Relaxed surfaces of Sb3FeO7 (P21)

Miller indices refer to the conventional cell with roughly a = 6.2 Å, b = 7.3 Å, c = 6.5 Å, beta = 107.5°. A slab's termination, or an adsorbate's site, needn't be the most stable one. Unless it was free, the lattice is the bulk crystal's, which may come from another functional.

A (001) slab (8 Fe, 56 O and 24 Sb atoms), relaxed in r2SCAN+rVV10:
88
Lattice="7.321 0 0 0 12.0634 0 0 0 27.0832" pbc="T T F"
Sb 1.865 2.683 7.493
Sb 1.865 8.715 7.493
Sb 3.829 5.729 7.81
Sb 3.829 11.761 7.81
O 5.079 1.243 8.117
O 5.079 7.275 8.117
O 3.197 3.731 8.45
O 3.197 9.763 8.45
O 2.137 0.862 8.501
O 0.378 3.323 8.474
O 2.137 6.894 8.501
O 0.378 9.354 8.474
O 4.399 5.511 9.726
O 4.399 11.542 9.726
O 7.119 0.123 9.923
O 7.119 6.155 9.923
Sb 5.373 1.218 10.049
Sb 5.373 7.25 10.049
O 5.541 3.163 10.102
O 5.541 9.195 10.102
Fe 7.293 4.078 10.158
Fe 7.293 10.11 10.158
Sb 1.691 0.71 10.523
Fe 3.667 3.821 10.535
O 1.873 4.804 10.516
Sb 1.691 6.741 10.523
Fe 3.667 9.853 10.535
O 1.873 10.836 10.516
O 3.407 1.767 10.66
O 3.407 7.799 10.66
O 0.771 2.394 11.041
O 0.771 8.426 11.041
O 5.751 1.12 11.983
O 5.751 7.152 11.983
O 6.723 4.125 12.275
O 3.917 4.382 12.317
O 6.723 10.157 12.275
O 3.917 10.414 12.317
O 1.537 0.522 12.521
O 1.537 6.554 12.521
Sb 7.213 2.163 12.881
Sb 7.213 8.195 12.881
Sb 5.4 5.03 13.485
Sb 5.4 11.062 13.485
Sb 1.739 4.806 13.598
Sb 1.739 10.838 13.598
Sb 3.552 1.641 14.202
Sb 3.552 7.673 14.202
O 5.198 3.282 14.562
O 5.198 9.314 14.562
O 0.257 5.454 14.766
O 3.063 5.711 14.808
O 0.257 11.486 14.766
O 3.063 11.743 14.808
O 2.091 2.685 15.1
O 2.091 8.716 15.1
O 4.432 1.411 16.043
O 4.432 7.442 16.043
O 7.068 2.037 16.423
O 7.068 8.069 16.423
Fe 0.006 6.015 16.548
Fe 0.006 12.047 16.548
Sb 5.351 3.095 16.56
O 5.533 5.032 16.567
Sb 5.351 9.126 16.56
O 5.533 11.064 16.567
Fe 3.633 5.758 16.925
Fe 3.633 11.79 16.925
O 1.881 0.641 16.982
Sb 1.713 2.586 17.035
O 1.881 6.673 16.982
Sb 1.713 8.618 17.035
O 3.459 3.682 17.16
O 3.459 9.713 17.16
O 0.739 4.325 17.357
O 0.739 10.357 17.357
O 6.857 0.073 18.633
O 4.039 0.482 18.609
O 5.798 2.942 18.582
O 6.857 6.105 18.633
O 4.039 6.513 18.609
O 5.798 8.974 18.582
O 1.419 2.562 18.967
O 1.419 8.593 18.967
Sb 0.169 4.107 19.273
Sb 0.169 10.139 19.273
Sb 5.526 1.121 19.59
Sb 5.526 7.153 19.59
